Relaxed structures from a DFT study of these cases:
- a C vacancy with N in place of Si beside it near the interface of SiO2 on the polar faces of 4H-SiC
- a C vacancy near the interface of SiO2 on the polar faces of 4H-SiC

They can include metastable forms and reference structures, such as a clean host or a free molecule. Learned potentials proposed many of the starting structures, and made any amorphous part.

A periodic cell (C90H8NO63Si119, charge +1), relaxed in r2SCAN:
281
Lattice="11.0972 0 0 -0.4268 11.089 0 -0.8096 0.6209 25.9901" pbc="T T T"
C 4.073 4.619 0.499
C 4.943 1.619 0.644
C 3.184 7.609 0.619
C 7.974 1.024 0.727
C 0.987 5.287 0.719
C 6.171 6.845 0.693
C 8.288 9.011 0.691
C 10.864 0.096 0.753
C 1.901 2.366 0.752
C 10.028 3.035 0.776
C 7.047 3.874 0.77
C 9.198 6.051 0.809
C 0.198 8.274 0.794
C 5.317 9.798 0.779
C 2.332 10.543 0.752
Si 3.641 2.884 1.225
Si 2.77 5.838 1.161
Si 6.609 2.159 1.335
Si 5.751 5.113 1.283
Si 7.867 7.305 1.34
Si 4.891 8.066 1.323
Si 1.911 8.802 1.332
Si 7.047 10.305 1.258
Si 1.473 0.644 1.365
Si 0.621 3.563 1.367
Si 8.753 4.301 1.379
Si -0.209 6.571 1.423
Si 9.996 9.483 1.361
Si 4.048 11.026 1.352
Si 9.648 1.349 1.481
C 2.773 5.826 3.125
C 1.485 0.65 3.25
C 6.611 2.136 3.229
C 3.639 2.882 3.161
C 5.747 5.093 3.192
C 7.892 7.302 3.227
C 4.895 8.051 3.215
C 1.924 8.788 3.227
C 10.017 9.503 3.248
C 7.049 10.295 3.186
C 4.053 11.018 3.239
C 9.618 1.372 3.321
C 0.64 3.593 3.25
C 8.754 4.34 3.257
C -0.2 6.557 3.28
Si 3.2 1.161 3.84
Si 5.33 3.372 3.836
Si 2.36 4.109 3.808
Si 7.455 5.578 3.846
Si 4.472 6.319 3.826
Si 1.519 7.054 3.842
Si 6.608 8.553 3.826
Si 6.19 0.416 3.852
Si 0.229 1.88 3.901
Si 8.315 2.616 3.876
Si 10.467 4.829 3.874
Si 9.599 7.786 3.876
Si 3.626 9.286 3.855
Si 0.636 10.007 3.866
Si 8.744 10.733 3.882
C 2.367 4.108 5.731
C 7.464 5.578 5.745
C 4.488 6.316 5.748
C 1.524 7.053 5.744
C 6.608 8.547 5.729
C 6.191 0.411 5.761
C 3.202 1.154 5.753
C 0.223 1.882 5.778
C 8.318 2.618 5.767
C 5.336 3.364 5.753
C 10.473 4.835 5.753
C 9.604 7.788 5.764
C 3.632 9.281 5.762
C 0.64 10.009 5.767
C 8.742 10.738 5.766
Si 1.495 0.649 6.386
Si 9.604 1.378 6.362
Si 6.612 2.137 6.382
Si 3.632 2.874 6.362
Si 0.662 3.612 6.365
Si 8.758 4.351 6.351
Si 5.771 5.083 6.391
Si 2.793 5.824 6.385
Si -0.19 6.563 6.357
Si 7.881 7.311 6.359
Si 4.912 8.043 6.379
Si 1.927 8.778 6.382
Si 10.026 9.513 6.386
Si 7.035 10.257 6.378
Si 4.055 11.008 6.361
C 9.604 1.38 8.231
C 0.676 3.613 8.249
C 8.801 4.36 8.216
C -0.176 6.575 8.235
C 7.873 7.317 8.239
C 1.491 0.654 8.281
C 6.623 2.141 8.326
C 3.629 2.867 8.295
C 5.783 5.07 8.304
C 2.798 5.814 8.293
C 4.912 8.041 8.287
C 1.928 8.779 8.278
C 10.021 9.52 8.275
C 7.027 10.258 8.269
C 4.046 10.998 8.287
Si 4.899 1.632 8.805
Si 10.071 3.096 8.825
Si 9.199 6.124 8.807
Si 7.915 0.881 8.88
Si 1.914 2.378 8.917
Si 4.079 4.583 8.943
Si 1.079 5.333 8.904
Si 6.185 6.796 8.934
Si 3.208 7.545 8.924
Si 0.212 8.293 8.893
Si 8.303 9.03 8.899
Si 5.329 9.764 8.921
Si 2.327 10.504 8.906
Si -0.656 11.25 8.892
Si 7.125 3.879 8.976
C 10.017 3.103 10.688
C 9.166 6.142 10.653
C 7.885 0.94 10.798
C 1.87 2.383 10.825
C 1.058 5.334 10.815
C 6.166 6.739 10.836
C 3.192 7.54 10.834
C 0.183 8.297 10.784
C 8.261 9.062 10.798
C 5.282 9.807 10.829
C 2.291 10.512 10.793
C -0.689 11.265 10.787
C 4.069 4.511 10.851
N 7.109 2.156 11.017
Si 8.639 4.372 10.961
Si 1.431 0.656 11.415
Si 9.594 1.43 11.444
Si 0.572 3.628 11.445
Si -0.264 6.565 11.379
Si 7.864 7.296 11.396
Si 1.88 8.778 11.427
Si 9.987 9.539 11.396
Si 3.528 2.849 11.548
Si 5.811 4.859 11.545
Si 2.773 5.809 11.474
Si 4.895 8.022 11.492
Si 6.984 10.303 11.462
Si 3.944 10.992 11.486
C 6.547 2.716 11.99
C 8.577 4.353 12.724
C 1.431 0.684 13.269
C -0.329 6.546 13.274
C 7.866 7.294 13.293
C 1.841 8.805 13.298
C 9.977 9.573 13.265
C 6.975 10.309 13.341
C 9.529 1.477 13.419
C 6.522 2.271 13.447
C 0.506 3.641 13.388
C 5.748 5.113 13.398
C 2.747 5.864 13.376
C 4.883 8.076 13.429
C 3.976 11.013 13.39
C 3.531 2.923 13.502
Si 10.12 4.813 13.75
Si 7.578 5.472 13.808
Si 8.312 2.921 13.873
Si 1.375 7.077 13.895
Si 9.558 7.83 13.854
Si 0.573 10.053 13.899
Si 8.688 10.796 13.937
Si 6.124 0.467 13.951
Si 3.108 1.152 13.988
Si 0.176 1.889 13.994
Si 4.5 6.337 13.986
Si 6.627 8.548 13.983
Si 3.514 9.225 14.045
Si 5.259 3.468 14.113
Si 2.177 4.218 14.066
C 8.716 4.438 15.076
H 1.203 7.148 15.338
O 9.514 7.965 15.484
O 0.616 10.226 15.543
O 6.001 0.514 15.563
O 2.912 1.015 15.612
O 0.392 1.682 15.649
O 4.696 6.229 15.621
O 6.963 8.58 15.609
O 8.703 10.538 15.566
O 5.389 3.674 15.732
O 1.946 4.496 15.683
O 3.28 8.966 15.659
Si 8.463 9.027 16.148
Si 1.475 0.556 16.243
H 8.766 4.481 16.16
Si 5.093 5.003 16.621
Si 6.176 0.77 17.143
H 10.365 1.819 17.106
Si 2.301 5.176 17.133
O 2.325 6.795 17.101
Si 3.02 8.269 17.127
O 7.409 1.798 17.313
O 3.787 4.672 17.503
O 6.204 5.372 17.723
O 8.729 8.977 17.712
O 1.587 0.445 17.84
O 4.844 1.46 17.765
O 4.484 8.175 17.793
O 6.03 10.403 17.808
O 9.974 1.562 17.951
O 2.054 9.155 18.071
O 1.396 4.593 18.338
Si 8.561 2.178 18.388
O 8.667 3.803 18.505
Si 5.529 9.084 18.619
O 8.902 6.503 18.708
Si 8.348 8.011 18.952
O 6.735 8.096 19.041
Si 1.432 10.359 18.959
Si 4.513 2.241 19.155
O 2.947 2.626 19.249
Si 5.846 5.072 19.322
O 5.451 3.51 19.403
Si 8.671 5.094 19.491
Si 1.83 3.711 19.652
O 0.02 10.028 19.652
O 8.125 1.467 19.776
H 4.805 5.95 19.844
O 4.806 9.605 19.949
O 0.494 2.985 20.213
O 7.21 5.237 20.177
O 2.458 10.704 20.184
O 4.913 1.206 20.321
O 8.999 8.613 20.288
O 9.791 4.881 20.628
Si 4.016 10.796 20.677
Si 10.056 9.707 20.828
O 2.401 4.658 20.866
Si 8.64 1.184 21.279
Si -0.545 3.615 21.301
O 9.233 11.011 21.319
O 9.477 2.502 21.734
O 1.051 6.716 21.751
O -0.255 9.035 22.076
O 7.325 0.933 22.207
Si 1.636 5.258 22.172
O 4.498 10.667 22.22
O 0.386 4.239 22.497
Si 0.189 7.65 22.754
Si 5.61 11.508 23.066
O 9.969 6.797 23.201
O 2.531 5.508 23.501
O 5.223 1.552 23.85
O 1.142 7.927 24.044
O 8.845 4.451 24.096
O 4.105 3.688 24.216
O 9.786 2.021 24.31
O 5.089 5.972 24.305
O 3.946 8.164 24.262
O 6.692 8.224 24.274
O 2.413 10.109 24.333
O 8.713 10.366 24.324
O 6.159 10.626 24.292
O 0.01 11.21 24.329
O 2.619 1.576 24.367
Si 9.605 5.868 24.465
Si 3.681 5.166 24.594
Si 4.074 2.194 24.749
Si 5.332 7.495 24.811
Si 2.453 8.55 24.756
Si 7.323 9.655 24.823
Si 1.51 11.303 24.897
Si 9.644 11.611 24.875
Si 8.815 3.109 25.034
O 7.464 2.122 25.319
O -0.076 5.654 25.278
O 8.566 6.754 25.353
H 1.015 2.998 25.646
H 6.268 4.484 25.665
H -0.626 8.847 25.688
H 4.474 10.428 25.676

A periodic cell (C90H8NO63Si119, charge +1), relaxed in r2SCAN:
281
Lattice="11.0972 0 0 -0.4268 11.089 0 -0.8096 0.6209 25.9901" pbc="T T T"
C 4.049 4.619 0.513
C 3.158 7.61 0.635
C 7.947 1.026 0.748
C 4.921 1.618 0.656
C 0.959 5.286 0.737
C 6.145 6.847 0.712
C 8.26 9.015 0.706
C 10.837 0.099 0.77
C 1.873 2.368 0.77
C 10 3.035 0.795
C 7.02 3.874 0.791
C 9.171 6.051 0.824
C 0.168 8.274 0.812
C 5.292 9.801 0.791
C 2.304 10.545 0.767
Si 3.614 2.883 1.237
Si 2.742 5.838 1.174
Si 5.725 5.114 1.301
Si 4.865 8.069 1.337
Si 1.882 8.802 1.346
Si 7.021 10.307 1.277
Si 1.445 0.646 1.383
Si 6.582 2.159 1.357
Si 0.591 3.564 1.391
Si 8.725 4.301 1.399
Si -0.239 6.569 1.442
Si 7.84 7.307 1.356
Si 9.968 9.486 1.379
Si 4.021 11.028 1.366
Si 9.619 1.351 1.503
C 2.738 5.826 3.138
C 3.606 2.883 3.176
C 5.715 5.094 3.209
C 7.862 7.303 3.246
C 4.865 8.055 3.228
C 1.89 8.788 3.24
C 7.02 10.297 3.205
C 1.451 0.654 3.27
C 9.584 1.374 3.345
C 6.579 2.135 3.252
C 0.603 3.593 3.277
C 8.72 4.338 3.279
C -0.236 6.554 3.301
C 9.984 9.507 3.268
C 4.02 11.02 3.253
Si 2.325 4.11 3.828
Si 4.436 6.324 3.831
Si 6.579 8.556 3.845
Si 6.157 0.413 3.869
Si 3.167 1.163 3.858
Si 0.191 1.88 3.931
Si 8.28 2.616 3.906
Si 5.296 3.371 3.852
Si 10.429 4.827 3.904
Si 7.425 5.578 3.864
Si 1.483 7.054 3.857
Si 9.569 7.789 3.895
Si 3.592 9.288 3.866
Si 0.604 10.01 3.883
Si 8.712 10.736 3.908
C 4.442 6.324 5.744
C 6.153 0.402 5.775
C 3.164 1.157 5.771
C 0.176 1.882 5.815
C 8.272 2.614 5.803
C 5.297 3.364 5.768
C 2.324 4.109 5.752
C 10.423 4.831 5.791
C 7.429 5.579 5.763
C 1.479 7.053 5.76
C 9.573 7.793 5.784
C 6.579 8.552 5.753
C 3.592 9.283 5.767
C 0.608 10.014 5.784
C 8.71 10.742 5.797
Si 1.458 0.654 6.41
Si 9.555 1.379 6.416
Si 6.56 2.119 6.4
Si 3.593 2.876 6.384
Si 0.619 3.612 6.399
Si 8.708 4.345 6.397
Si 5.72 5.097 6.379
Si 2.75 5.828 6.393
Si -0.232 6.561 6.385
Si 7.855 7.311 6.373
Si 4.873 8.05 6.376
Si 1.891 8.778 6.391
Si 9.999 9.518 6.407
Si 7.005 10.265 6.412
Si 4.015 11.006 6.378
C 1.454 0.661 8.306
C 9.543 1.382 8.304
C 6.541 2.104 8.335
C 3.587 2.876 8.308
C 0.624 3.614 8.286
C 8.707 4.336 8.287
C 5.723 5.096 8.274
C 2.752 5.824 8.299
C -0.227 6.563 8.268
C 7.856 7.316 8.254
C 4.876 8.05 8.275
C 1.891 8.774 8.285
C 10.003 9.527 8.296
C 7.006 10.275 8.316
C 4.003 10.987 8.292
Si 4.823 1.613 8.885
Si 1.885 2.389 8.945
Si 10.021 3.095 8.893
Si 6.973 3.835 8.888
Si 4.033 4.601 8.935
Si 1.044 5.333 8.93
Si 9.149 6.092 8.854
Si 6.159 6.827 8.902
Si 3.18 7.552 8.926
Si 0.184 8.286 8.912
Si 8.295 9.029 8.908
Si 5.302 9.766 8.92
Si 2.29 10.498 8.911
Si -0.688 11.259 8.934
Si 7.843 0.911 8.983
C 9.158 6.09 10.709
C 10.054 3.084 10.764
C 6.967 3.848 10.762
C 4.075 4.576 10.846
C 1.06 5.332 10.842
C 6.166 6.863 10.801
C 3.197 7.555 10.836
C 0.191 8.288 10.802
C 8.32 9.013 10.794
C 5.306 9.816 10.821
C 2.291 10.512 10.793
C -0.687 11.28 10.832
C 7.861 0.88 10.932
C 1.924 2.4 10.856
Si 8.744 4.335 11.183
Si 1.454 0.674 11.438
Si 5.783 5.147 11.442
Si -0.252 6.555 11.416
Si 7.896 7.293 11.408
Si 1.89 8.781 11.435
Si 10.022 9.541 11.418
Si 3.965 10.991 11.44
Si 9.581 1.434 11.534
Si 3.617 2.892 11.544
Si 0.619 3.621 11.501
Si 2.773 5.826 11.481
Si 4.893 8.078 11.485
Si 7.056 10.203 11.451
N 6.468 2.794 11.666
C 6.858 1.588 11.805
C 8.741 4.345 12.912
C 1.482 0.7 13.291
C 5.879 5.143 13.316
C -0.26 6.553 13.305
C 7.936 7.314 13.294
C 1.891 8.806 13.305
C 10.036 9.584 13.284
C 7.057 10.245 13.321
C 4.017 10.998 13.338
C 2.817 5.859 13.379
C 4.936 8.075 13.418
C 9.532 1.494 13.509
C 3.732 2.891 13.475
C 0.608 3.636 13.451
Si 6.212 0.46 13.693
Si 7.692 5.526 13.849
Si 10.233 4.831 13.899
Si 1.442 7.078 13.911
Si 9.629 7.842 13.865
Si 0.634 10.062 13.912
Si 3.197 1.156 13.977
Si 0.221 1.897 14.046
Si 5.604 3.442 14.022
Si 4.581 6.322 13.959
Si 6.684 8.533 13.997
Si 3.569 9.226 14.032
Si 8.736 10.791 13.963
Si 8.304 3.014 14.112
Si 2.319 4.196 14.079
C 8.817 4.583 15.243
O 6.136 0.712 15.329
H 1.271 7.146 15.354
O 9.577 7.963 15.492
O 2.989 1.009 15.601
O 4.797 6.245 15.585
O 7.026 8.551 15.623
O 3.335 8.992 15.649
O 0.679 10.226 15.555
O 8.737 10.53 15.585
O 0.463 1.681 15.692
O 5.521 3.721 15.658
O 2.068 4.471 15.687
Si 1.557 0.553 16.249
Si 8.524 9.017 16.156
H 8.824 4.695 16.323
Si 5.208 5.014 16.574
Si 6.246 0.833 16.958
Si 2.416 5.171 17.125
O 2.419 6.787 17.073
Si 3.073 8.275 17.109
O 7.508 1.8 17.239
H 10.454 1.798 17.164
O 3.909 4.672 17.471
O 4.936 1.52 17.645
O 6.032 10.424 17.576
O 6.303 5.406 17.687
O 8.843 8.992 17.71
O 1.668 0.439 17.846
O 4.536 8.189 17.77
O 10.034 1.548 17.997
O 2.084 9.13 18.057
O 1.501 4.615 18.332
Si 8.605 2.167 18.375
O 8.708 3.792 18.506
Si 5.609 9.141 18.5
O 8.963 6.501 18.683
Si 8.42 8.014 18.925
O 6.809 8.15 18.937
Si 1.491 10.342 18.957
Si 4.603 2.266 19.06
O 3.038 2.653 19.207
O 5.551 3.522 19.338
Si 5.919 5.092 19.276
Si 8.727 5.096 19.476
Si 1.913 3.719 19.642
O 0.084 10.03 19.675
O 8.13 1.455 19.753
H 4.864 5.956 19.794
O 4.954 9.695 19.851
O 4.987 1.228 20.225
O 0.572 2.987 20.185
O 7.267 5.267 20.158
O 2.546 10.681 20.154
O 9.052 8.594 20.279
O 9.853 4.874 20.604
Si 4.108 10.825 20.607
Si 10.093 9.701 20.827
O 2.454 4.664 20.875
Si 8.663 1.181 21.256
Si -0.487 3.599 21.267
O 9.243 10.996 21.298
O 9.533 2.486 21.688
O 1.054 6.703 21.76
O -0.244 9.027 22.09
O 7.36 0.965 22.214
Si 1.66 5.251 22.171
O 4.557 10.692 22.158
O 0.423 4.213 22.482
Si 0.187 7.634 22.764
Si 5.632 11.528 23.053
O 9.962 6.784 23.211
O 2.532 5.507 23.513
O 5.207 1.547 23.837
O 8.822 4.45 24.112
O 1.13 7.91 24.06
O 4.104 3.687 24.236
O 9.747 2.019 24.317
O 5.077 5.974 24.327
O 3.928 8.168 24.28
O 6.671 8.228 24.295
O 2.385 10.107 24.346
O 8.703 10.359 24.343
O 6.156 10.636 24.283
O -0.011 11.227 24.343
O 2.609 1.575 24.381
Si 9.584 5.866 24.479
Si 3.672 5.164 24.612
Si 4.067 2.188 24.755
Si 5.313 7.498 24.83
Si 2.433 8.549 24.772
Si 7.304 9.659 24.836
Si 1.489 11.307 24.91
Si 9.62 11.615 24.89
Si 8.785 3.11 25.051
O 7.431 2.127 25.34
O -0.102 5.647 25.298
O 8.545 6.753 25.367
H 0.982 3.002 25.665
H 6.242 4.482 25.686
H -0.661 8.845 25.707
H 4.453 10.434 25.687

A periodic cell (C90H8NO63Si119, charge +2, net moment 1 μB), relaxed in r2SCAN:
281
Lattice="11.0972 0 0 -0.4268 11.089 0 -0.8096 0.6209 25.9901" pbc="T T T"
C 4.05 4.629 0.513
C 3.159 7.619 0.635
C 7.946 1.035 0.742
C 4.919 1.626 0.651
C 0.959 5.296 0.734
C 6.145 6.857 0.711
C 8.262 9.022 0.708
C 10.835 0.106 0.767
C 1.871 2.376 0.765
C 9.998 3.044 0.792
C 7.018 3.883 0.788
C 9.17 6.06 0.823
C 0.169 8.283 0.811
C 5.29 9.808 0.79
C 2.303 10.554 0.762
Si 3.613 2.892 1.227
Si 2.743 5.848 1.168
Si 6.58 2.168 1.347
Si 5.724 5.125 1.295
Si 4.864 8.077 1.335
Si 1.882 8.812 1.34
Si 7.02 10.315 1.267
Si 1.443 0.654 1.374
Si 0.589 3.573 1.382
Si 8.723 4.31 1.392
Si -0.239 6.579 1.438
Si 7.84 7.316 1.354
Si 9.967 9.494 1.375
Si 4.019 11.036 1.357
Si 9.618 1.359 1.494
C 2.739 5.837 3.138
C 6.577 2.145 3.246
C 3.603 2.891 3.17
C 5.715 5.105 3.208
C 7.86 7.313 3.248
C 4.865 8.063 3.231
C 1.889 8.797 3.239
C 7.018 10.306 3.2
C 4.018 11.028 3.248
C 1.449 0.662 3.265
C 9.582 1.383 3.34
C 0.601 3.603 3.272
C 8.718 4.35 3.276
C -0.237 6.564 3.3
C 9.983 9.515 3.267
Si 3.164 1.171 3.845
Si 5.293 3.382 3.837
Si 2.323 4.12 3.814
Si 4.437 6.332 3.83
Si 6.578 8.568 3.84
Si 6.154 0.421 3.854
Si 0.19 1.889 3.919
Si 8.28 2.627 3.89
Si 10.427 4.838 3.894
Si 7.423 5.588 3.86
Si 1.482 7.063 3.85
Si 9.567 7.798 3.889
Si 3.59 9.296 3.859
Si 0.601 10.018 3.875
Si 8.709 10.745 3.898
C 2.323 4.12 5.742
C 6.148 0.411 5.765
C 3.16 1.164 5.762
C 0.175 1.892 5.806
C 8.272 2.627 5.792
C 5.293 3.375 5.758
C 10.42 4.842 5.787
C 7.427 5.591 5.767
C 4.448 6.331 5.756
C 1.479 7.062 5.757
C 9.569 7.802 5.781
C 6.576 8.567 5.756
C 3.589 9.29 5.769
C 0.603 10.021 5.781
C 8.705 10.753 5.793
Si 1.453 0.659 6.395
Si 9.555 1.39 6.395
Si 6.559 2.131 6.36
Si 3.587 2.885 6.359
Si 0.618 3.624 6.379
Si 8.706 4.357 6.388
Si 5.726 5.098 6.381
Si 2.75 5.837 6.385
Si -0.233 6.572 6.374
Si 7.852 7.328 6.369
Si 4.874 8.06 6.376
Si 1.886 8.786 6.386
Si 9.992 9.526 6.399
Si 7.001 10.282 6.405
Si 4.011 11.014 6.361
C 1.446 0.664 8.296
C 9.542 1.398 8.287
C 6.534 2.115 8.292
C 3.578 2.881 8.293
C 0.628 3.628 8.267
C 8.706 4.347 8.292
C 5.734 5.083 8.304
C 2.753 5.832 8.296
C -0.229 6.575 8.26
C 7.848 7.338 8.255
C 4.878 8.059 8.284
C 1.886 8.783 8.288
C 9.99 9.535 8.295
C 6.996 10.304 8.326
C 3.997 10.997 8.293
Si 4.824 1.629 8.814
Si 9.146 6.12 8.837
Si 1.871 2.39 8.918
Si 10.033 3.109 8.863
Si 6.99 3.805 8.895
Si 4.024 4.6 8.925
Si 1.042 5.345 8.918
Si 6.159 6.826 8.902
Si 3.177 7.56 8.922
Si 0.175 8.296 8.908
Si 8.277 9.058 8.915
Si 5.295 9.78 8.925
Si 2.283 10.507 8.908
Si -0.698 11.265 8.913
Si 7.836 0.956 8.953
C 10.07 3.108 10.729
C 9.144 6.138 10.69
C 1.882 2.392 10.825
C 7.01 3.639 10.824
C 4.053 4.55 10.831
C 1.054 5.347 10.835
C 6.168 6.8 10.798
C 3.192 7.56 10.835
C 0.171 8.301 10.804
C 8.257 9.104 10.814
C 5.283 9.831 10.831
C 2.277 10.521 10.797
C -0.715 11.284 10.812
C 7.779 1.13 10.935
Si 8.785 4.368 11.132
Si 1.429 0.672 11.427
Si 5.78 5.041 11.421
Si -0.26 6.569 11.421
Si 7.866 7.326 11.414
Si 1.877 8.784 11.437
Si 9.991 9.553 11.419
Si 9.604 1.471 11.503
Si 3.539 2.873 11.511
Si 0.612 3.638 11.482
Si 2.765 5.833 11.477
Si 4.894 8.056 11.488
Si 6.979 10.351 11.48
Si 3.941 10.979 11.482
N 6.981 2.297 11.556
C 8.767 4.375 12.848
C 6.687 2.218 13.082
C 1.478 0.686 13.277
C 5.833 5.105 13.262
C -0.275 6.553 13.321
C 7.905 7.293 13.304
C 1.881 8.807 13.305
C 10.017 9.575 13.281
C 7.027 10.297 13.344
C 3.605 2.907 13.439
C 0.576 3.636 13.425
C 2.797 5.865 13.374
C 4.929 8.068 13.421
C 4.027 11.011 13.374
C 9.599 1.474 13.457
Si 7.651 5.466 13.821
Si 6.197 0.477 13.862
Si 8.407 2.918 13.893
Si 5.382 3.428 13.864
Si 10.219 4.823 13.891
Si 4.568 6.307 13.938
Si 1.431 7.085 13.925
Si 9.602 7.835 13.875
Si 0.618 10.054 13.911
Si 3.167 1.149 13.977
Si 0.248 1.887 14.032
Si 6.671 8.544 13.998
Si 3.56 9.218 14.044
Si 8.739 10.796 13.956
Si 2.254 4.21 14.059
C 8.722 4.432 15.174
H 1.274 7.155 15.372
O 6.121 0.733 15.454
O 5.592 3.575 15.493
O 4.849 6.126 15.544
O 9.55 7.969 15.497
O 0.673 10.224 15.549
O 2.976 1.018 15.599
O 7.012 8.593 15.618
O 8.744 10.551 15.577
O 0.463 1.677 15.679
O 1.991 4.475 15.661
O 3.335 8.966 15.651
Si 8.514 9.041 16.165
Si 1.551 0.546 16.256
H 8.684 4.445 16.26
Si 5.243 4.84 16.476
Si 6.252 0.847 17.075
Si 2.451 5.114 17.1
O 2.526 6.728 17.061
Si 3.096 8.249 17.121
H 10.455 1.809 17.174
O 7.496 1.843 17.307
O 3.921 4.479 17.326
O 6.33 5.211 17.597
O 4.92 1.518 17.718
O 8.837 9.012 17.715
O 6.073 10.439 17.666
O 4.562 8.215 17.767
O 1.258 11.495 17.845
O 10.038 1.525 17.996
O 2.07 9.077 18.053
O 1.554 4.605 18.335
Si 8.634 2.18 18.411
O 8.777 3.802 18.52
Si 5.63 9.133 18.546
O 8.995 6.516 18.684
Si 8.435 8.021 18.934
O 6.822 8.117 18.938
Si 1.498 10.303 18.959
Si 4.571 2.249 19.138
Si 5.918 5.057 19.209
O 3.004 2.618 19.27
O 5.498 3.518 19.42
Si 8.741 5.115 19.48
H 4.862 5.986 19.602
Si 1.903 3.721 19.671
O 0.086 10.02 19.673
O 8.148 1.474 19.783
O 4.973 9.658 19.904
O 7.251 5.28 20.095
O 0.533 3.03 20.189
O 2.56 10.629 20.151
O 4.975 1.199 20.283
O 9.047 8.614 20.288
Si 4.109 10.785 20.647
O 9.817 4.906 20.656
Si -0.999 9.713 20.838
O 2.452 4.669 20.892
Si 8.672 1.19 21.287
Si -0.508 3.628 21.298
O 9.265 11.015 21.312
O 9.525 2.504 21.722
O 1.053 6.715 21.764
O -0.237 9.04 22.097
O 7.361 0.95 22.228
Si 1.658 5.266 22.185
O 4.556 10.659 22.197
O 0.42 4.231 22.503
Si 0.187 7.645 22.769
Si 5.631 11.523 23.068
O 9.96 6.799 23.212
O 2.532 5.526 23.522
O 5.202 1.554 23.83
O 8.82 4.462 24.11
O 1.128 7.917 24.067
O 4.103 3.697 24.233
O 9.746 2.027 24.321
O 5.083 5.982 24.33
O 3.929 8.175 24.279
O 6.672 8.239 24.291
O 2.386 10.116 24.343
O 8.703 10.364 24.342
O 6.156 10.652 24.314
O -0.012 11.233 24.339
O 2.604 1.585 24.376
Si 9.582 5.878 24.477
Si 3.677 5.174 24.611
Si 4.064 2.197 24.747
Si 5.314 7.508 24.826
Si 2.434 8.558 24.769
Si 7.308 9.665 24.838
Si 1.488 11.316 24.903
Si 9.62 11.621 24.886
Si 8.782 3.12 25.046
O 7.426 2.14 25.336
O -0.104 5.655 25.297
O 8.544 6.765 25.368
H 0.979 3.01 25.659
H 6.24 4.493 25.683
H -0.661 8.854 25.705
H 4.449 10.437 25.687
